Relaxed structures: F-43m BP(110) on F-43m InAs(110)

6 cells of BP(110) on 3 of InAs(110), with [1-11] along [1-1-2]; the film is strained by −4.9% and −4.9% in the plane and +1.9% along its normal. The learned potential PET-MAD placed the film on the substrate, for up to three pairs of terminations. DFT then relaxed up to 6 Å on each side of the interface, with the rest of the substrate held and the rest of the film rigid, and the same atoms of each slab alone.

The interface (33 As, 84 B, 33 In and 84 P atoms), relaxed in r2SCAN+rVV10:
234
Lattice="4.3047 6.0877 0 -8.6093 6.0877 0 0 0 60.48" pbc="T T F"
As -2.147 1.722 7.764
As -6.452 7.81 7.764
As -2.147 7.81 7.764
In 0.003 0.433 8.496
In -4.302 6.521 8.496
In 0.003 6.521 8.496
In -2.143 3.034 10.075
In -6.447 9.122 10.075
In -2.143 9.122 10.075
As -4.296 4.554 10.198
As 0.009 4.554 10.198
As -4.296 10.642 10.198
In 0.003 0.021 12.35
As -2.148 1.553 12.291
In -4.301 6.109 12.35
In 0.003 6.109 12.35
As -6.453 7.641 12.291
As -2.148 7.641 12.291
In -2.152 3.044 14.467
In 2.152 3.044 14.467
As -4.305 4.566 14.467
As 0 4.566 14.467
In -2.152 9.132 14.467
As -4.305 10.653 14.467
In 0 0 16.619
As -2.152 1.522 16.619
In -4.305 6.088 16.619
In 0 6.088 16.619
As -6.457 7.61 16.619
As -2.152 7.61 16.619
In -2.152 3.044 18.772
In 2.152 3.044 18.772
As -4.305 4.566 18.772
As 0 4.566 18.772
In -2.152 9.132 18.772
As -4.305 10.653 18.772
In 0 0 20.924
As -2.152 1.522 20.924
In -4.305 6.088 20.924
In 0 6.088 20.924
As -6.457 7.61 20.924
As -2.152 7.61 20.924
In -2.152 3.044 23.076
In 2.152 3.044 23.076
As -4.305 4.566 23.076
As 0 4.566 23.076
In -2.152 9.132 23.076
As -4.305 10.653 23.076
In 0.038 0.078 25.14
As -2.15 1.545 25.211
In -4.327 6.087 25.233
In 0.03 6.091 25.211
As -2.139 7.577 25.22
As -6.423 7.691 25.305
As -4.083 10.66 27.224
As -0.014 4.585 27.342
In -2.153 3.069 27.364
In 2.263 3.328 27.355
As -4.23 4.699 27.532
In -2.544 8.477 27.645
In 0.033 0.406 28.954
As -3.071 6.205 29.016
As 1.974 7.422 29.252
In -0.333 5.876 29.606
In -1.453 9.982 29.701
As -6.732 8.222 29.773
B -2.219 2.265 31.133
B -3.665 6.445 31.073
P -1.026 3.746 31.163
B 0.781 3.146 31.316
P 1.698 4.799 31.287
P -5.501 6.853 31.296
P -2.564 7.968 31.314
P 0.28 8.883 31.273
P -3.96 11.801 31.309
B -6.463 5.255 31.362
B -0.792 7.344 31.417
B -5.152 10.468 31.644
B -1.444 4.712 32.844
P -3.262 5.315 32.777
P 2.452 7.346 32.832
B -0.056 0.684 32.932
B -4.33 3.745 32.931
P -0.411 6.29 32.947
P 1.043 2.218 32.954
B 1.401 5.784 32.951
B -5.769 7.76 32.982
B -2.896 8.831 33
P -4.711 9.297 33.023
P -1.822 10.38 32.972
B -2.179 2.209 34.519
P -1.135 3.772 34.53
B -3.594 6.253 34.504
B 0.677 3.234 34.559
P 1.743 4.793 34.575
B -6.493 5.255 34.593
P -5.406 6.78 34.581
B -0.743 7.283 34.579
P -2.545 7.815 34.585
P 0.326 8.844 34.553
B -5.067 10.332 34.618
P -4.001 11.879 34.569
B -0.033 0.691 36.196
P 1.033 2.243 36.188
B -4.329 3.726 36.192
B -1.461 4.74 36.182
P -3.265 5.28 36.17
B 1.405 5.764 36.204
P -0.4 6.298 36.2
P 2.467 7.318 36.173
B -5.766 7.785 36.197
B -2.899 8.795 36.208
P -4.704 9.335 36.215
P -1.835 10.348 36.202
B -2.181 2.204 37.823
B 0.689 3.219 37.823
P -1.117 3.761 37.822
P 1.752 4.776 37.822
B -6.485 5.248 37.823
B -3.616 6.263 37.823
P -5.422 6.805 37.822
B -0.746 7.277 37.823
P -2.552 7.82 37.822
P 0.317 8.835 37.822
B -5.05 10.321 37.823
P -3.987 11.879 37.822
B -0.028 0.682 39.453
P 1.035 2.24 39.453
B -4.333 3.726 39.453
B -1.463 4.741 39.453
P -3.27 5.284 39.453
B 1.407 5.755 39.453
P -0.4 6.298 39.453
P 2.47 7.313 39.453
B -5.768 7.785 39.453
B -2.898 8.799 39.453
P -4.705 9.342 39.453
P -1.835 10.357 39.453
B -2.181 2.204 41.084
B 0.689 3.219 41.084
P -1.117 3.761 41.084
P 1.752 4.776 41.084
B -6.485 5.248 41.084
B -3.616 6.263 41.084
P -5.422 6.805 41.084
B -0.746 7.277 41.084
P -2.552 7.82 41.084
P 0.317 8.835 41.084
B -5.05 10.321 41.084
P -3.987 11.879 41.084
B -0.028 0.682 42.714
P 1.035 2.24 42.714
B -4.333 3.726 42.714
B -1.463 4.741 42.714
P -3.27 5.284 42.714
B 1.407 5.755 42.714
P -0.4 6.298 42.714
P 2.47 7.313 42.714
B -5.768 7.785 42.714
B -2.898 8.799 42.714
P -4.705 9.342 42.714
P -1.835 10.357 42.714
B -2.181 2.204 44.345
B 0.689 3.219 44.345
P -1.117 3.761 44.345
P 1.752 4.776 44.345
B -6.485 5.248 44.345
B -3.616 6.263 44.345
P -5.422 6.805 44.345
B -0.746 7.277 44.345
P -2.552 7.82 44.345
P 0.317 8.835 44.345
B -5.05 10.321 44.345
P -3.987 11.879 44.345
B -0.028 0.682 45.975
P 1.035 2.24 45.975
B -4.333 3.726 45.975
B -1.463 4.741 45.975
P -3.27 5.284 45.975
B 1.407 5.755 45.975
P -0.4 6.298 45.975
P 2.47 7.313 45.975
B -5.768 7.785 45.975
B -2.898 8.799 45.975
P -4.705 9.342 45.975
P -1.835 10.357 45.975
B -2.181 2.204 47.606
B 0.689 3.219 47.606
P -1.117 3.761 47.606
P 1.752 4.776 47.606
B -6.485 5.248 47.606
B -3.616 6.263 47.606
P -5.422 6.805 47.606
B -0.746 7.277 47.606
P -2.552 7.82 47.606
P 0.317 8.835 47.606
B -5.05 10.321 47.606
P -3.987 11.879 47.606
B -0.028 0.682 49.22
P 1.034 2.244 49.248
B -4.333 3.726 49.22
B -1.463 4.741 49.22
P -3.271 5.288 49.248
B 1.407 5.756 49.22
P -0.401 6.303 49.248
P 2.469 7.318 49.248
B -5.768 7.785 49.22
B -2.898 8.8 49.22
P -4.706 9.347 49.248
P -1.836 10.361 49.248
B -2.179 2.208 50.907
B 0.691 3.223 50.907
P -1.115 3.766 50.862
P 1.755 4.78 50.862
B -6.483 5.252 50.907
B -3.613 6.266 50.907
P -5.42 6.809 50.862
B -0.744 7.281 50.907
P -2.55 7.824 50.862
P 0.32 8.839 50.862
B -5.048 10.325 50.907
P -3.985 11.883 50.862
B -0.126 0.96 52.19
B -4.431 4.004 52.19
B -1.561 5.019 52.19
B 1.309 6.033 52.19
B -5.865 8.063 52.19
B -2.996 9.077 52.19
P -1.875 1.343 52.727
P 0.995 2.358 52.727
P -6.18 4.387 52.727
P -3.31 5.402 52.727
P -0.44 6.416 52.727
P -4.745 9.46 52.727

The strained slab of F-43m BP(110) alone (84 B and 84 P atoms), relaxed in r2SCAN+rVV10:
168
Lattice="4.3047 6.0877 0 -8.6093 6.0877 0 0 0 35.84" pbc="T T F"
P -4.035 2.897 7.078
P -1.166 3.911 7.078
P 1.704 4.926 7.078
P -8.34 5.941 7.077
P -5.471 6.955 7.078
P -2.6 7.97 7.078
B -2.282 2.504 7.62
B 0.588 3.518 7.62
B -6.587 5.548 7.62
B -3.717 6.562 7.62
B -0.847 7.577 7.62
B -5.152 10.621 7.62
B -0.03 0.699 8.919
B -4.335 3.744 8.919
B -1.466 4.758 8.919
B 1.404 5.773 8.919
B -5.771 7.802 8.92
B -2.901 8.817 8.919
P 1.033 2.256 8.952
P -3.271 5.3 8.952
P -0.402 6.314 8.952
P 2.469 7.329 8.952
P -4.706 9.358 8.952
P -1.836 10.373 8.952
B -2.182 2.218 10.601
B 0.688 3.232 10.601
P -1.118 3.775 10.566
P 1.751 4.79 10.566
B -6.487 5.262 10.601
B -3.616 6.277 10.601
P -5.423 6.819 10.566
B -0.746 7.291 10.601
P -2.553 7.833 10.566
P 0.316 8.848 10.566
B -5.052 10.335 10.601
P -3.989 11.892 10.566
B -0.028 0.693 12.208
P 1.036 2.246 12.218
B -4.333 3.737 12.209
B -1.463 4.751 12.208
P -3.268 5.29 12.218
B 1.407 5.766 12.208
P -0.399 6.305 12.218
P 2.471 7.319 12.218
B -5.768 7.795 12.208
B -2.898 8.81 12.208
P -4.703 9.349 12.218
P -1.834 10.363 12.217
B -2.18 2.212 13.841
B 0.689 3.227 13.841
P -1.117 3.77 13.841
P 1.752 4.784 13.841
B -6.485 5.256 13.841
B -3.615 6.271 13.841
P -5.422 6.814 13.841
B -0.746 7.286 13.841
P -2.552 7.828 13.841
P 0.318 8.843 13.841
B -5.05 10.329 13.841
P -3.987 11.887 13.841
B -0.028 0.691 15.472
P 1.035 2.248 15.471
B -4.333 3.734 15.472
B -1.463 4.749 15.472
P -3.27 5.292 15.471
B 1.407 5.764 15.472
P -0.4 6.306 15.471
P 2.47 7.321 15.471
B -5.768 7.793 15.472
B -2.898 8.807 15.472
P -4.705 9.35 15.471
P -1.835 10.365 15.471
B -2.18 2.212 17.102
B 0.689 3.227 17.102
P -1.117 3.77 17.102
P 1.752 4.784 17.102
B -6.485 5.256 17.102
B -3.615 6.271 17.102
P -5.422 6.814 17.102
B -0.746 7.286 17.102
P -2.552 7.828 17.102
P 0.318 8.843 17.102
B -5.05 10.329 17.102
P -3.987 11.887 17.102
B -0.028 0.691 18.733
P 1.035 2.248 18.732
B -4.333 3.734 18.733
B -1.463 4.749 18.733
P -3.27 5.292 18.732
B 1.407 5.764 18.733
P -0.4 6.306 18.732
P 2.47 7.321 18.732
B -5.768 7.793 18.733
B -2.898 8.807 18.733
P -4.705 9.35 18.732
P -1.835 10.365 18.732
B -2.18 2.212 20.363
B 0.689 3.227 20.363
P -1.117 3.77 20.363
P 1.752 4.784 20.363
B -6.485 5.256 20.363
B -3.615 6.271 20.363
P -5.422 6.814 20.363
B -0.746 7.286 20.363
P -2.552 7.828 20.363
P 0.318 8.843 20.363
B -5.05 10.329 20.363
P -3.987 11.887 20.363
B -0.028 0.691 21.994
P 1.035 2.248 21.993
B -4.333 3.734 21.994
B -1.463 4.749 21.994
P -3.27 5.292 21.993
B 1.407 5.764 21.994
P -0.4 6.306 21.993
P 2.47 7.321 21.993
B -5.768 7.793 21.994
B -2.898 8.807 21.994
P -4.705 9.35 21.993
P -1.835 10.365 21.993
B -2.18 2.212 23.624
B 0.689 3.227 23.624
P -1.117 3.77 23.624
P 1.752 4.784 23.624
B -6.485 5.256 23.624
B -3.615 6.271 23.624
P -5.422 6.814 23.624
B -0.746 7.286 23.624
P -2.552 7.828 23.624
P 0.318 8.843 23.624
B -5.05 10.329 23.624
P -3.987 11.887 23.624
B -0.028 0.691 25.238
B -4.333 3.735 25.238
B -1.463 4.749 25.238
B 1.407 5.764 25.238
B -5.768 7.793 25.238
B -2.898 8.808 25.238
P 1.034 2.253 25.266
P -3.271 5.296 25.266
P -0.401 6.311 25.266
P 2.469 7.326 25.266
P -4.706 9.355 25.266
P -1.836 10.37 25.266
B -2.179 2.216 26.925
B 0.691 3.231 26.925
P -1.115 3.774 26.88
P 1.755 4.788 26.88
B -6.483 5.26 26.925
B -3.613 6.275 26.925
P -5.42 6.818 26.88
B -0.744 7.289 26.925
P -2.55 7.832 26.88
P 0.32 8.847 26.88
B -5.048 10.333 26.925
P -3.985 11.891 26.88
B -0.126 0.969 28.209
B -4.431 4.012 28.209
B -1.561 5.027 28.209
B 1.309 6.042 28.209
B -5.865 8.071 28.209
B -2.996 9.085 28.209
P -1.875 1.351 28.745
P 0.995 2.366 28.745
P -6.179 4.395 28.745
P -3.31 5.41 28.745
P -0.44 6.424 28.745
P -4.745 9.468 28.745
